Relaxed surfaces of Mg30CdFeO32 (P4/mmm)

Miller indices refer to the conventional cell with roughly a = 8.6 Å, c = 8.6 Å. A slab's termination, or an adsorbate's site, needn't be the most stable one. Unless it was free, the lattice is the bulk crystal's, which may come from another functional.

A (100) slab with H added as an adsorbate (CdFeHMg30O32, net moment 5 μB), relaxed in r2SCAN+U with the first 16 atoms held:
65
Lattice="8.4481 0 0 0 8.4714 0 0 0 20.7392" pbc="T T F"
Cd 0 4.236 5.838
O 0.001 2.025 6.025
O 2.226 4.236 6.026
Fe 4.223 4.235 6.016
O 6.221 4.235 6.028
O -0.001 6.447 6.026
Mg 0 0 6.09
O 2.113 0 6.059
Mg 4.224 0 6.098
O 6.336 0.001 6.06
O 4.224 2.036 6.053
Mg 2.142 2.076 6.098
Mg 6.306 2.077 6.101
Mg 2.143 6.395 6.099
O 4.224 6.436 6.051
Mg 6.304 6.395 6.1
Mg 2.11 0.002 8.173
Mg 6.335 0 8.177
O 2.107 2.124 8.17
Mg 4.224 2.127 8.167
O 6.338 2.124 8.165
Mg 8.445 2.127 8.17
O 0.002 4.238 8.225
Mg 2.113 4.231 8.173
O 4.219 4.238 8.222
Mg 6.332 4.233 8.178
O 2.107 6.344 8.16
Mg 4.226 6.341 8.163
O 6.338 6.344 8.171
Mg 8.443 6.342 8.166
O 0.002 8.466 8.183
O 4.219 8.466 8.194
Mg 2.109 6.348 10.219
O 0.002 2.112 10.265
Mg 2.11 2.117 10.272
O 4.218 2.114 10.265
Mg 6.334 2.117 10.272
Mg 4.22 4.235 10.298
O 6.333 4.237 10.272
Mg 8.447 4.235 10.298
O 2.11 4.256 10.3
Mg 6.334 6.349 10.273
O 0.02 6.354 10.294
O 4.198 6.353 10.293
O 2.108 8.446 10.287
Mg 4.22 8.467 10.283
O 6.335 8.465 10.261
Mg 8.447 8.467 10.284
O 4.223 -0.001 12.372
Mg 6.333 0.015 12.353
Mg 2.11 0.089 12.388
O 2.11 2.113 12.37
Mg 4.24 2.112 12.355
O 6.334 2.113 12.374
Mg 8.427 2.112 12.356
Mg 2.109 4.138 12.397
O 4.222 4.23 12.379
Mg 6.333 4.214 12.36
O 8.444 4.231 12.378
Mg 4.312 6.353 12.39
O 6.332 6.352 12.37
Mg 8.353 6.352 12.393
O 8.445 8.469 12.372
O 2.115 6.355 12.516
H 2.098 6.347 13.524
